Relaxed crystal structures

Be4Al2O7 (R3m), relaxed in r2SCAN:
{"group": "R3m", "cell": {"a": 2.857, "c": 43.422}, "sites": [["Al", "3a", 0, 0, 0.0035], ["Al", "3a", 0, 0, 0.5032], ["Be", "3a", 0, 0, 0.3944], ["Be", "3a", 0, 0, 0.11], ["Be", "3a", 0, 0, 0.8963], ["Be", "3a", 0, 0, 0.612], ["O", "3a", 0, 0, 0.3368], ["O", "3a", 0, 0, 0.049], ["O", "3a", 0, 0, 0.4319], ["O", "3a", 0, 0, 0.1475], ["O", "3a", 0, 0, 0.8589], ["O", "3a", 0, 0, 0.5746], ["O", "3a", 0, 0, 0.9577]]}
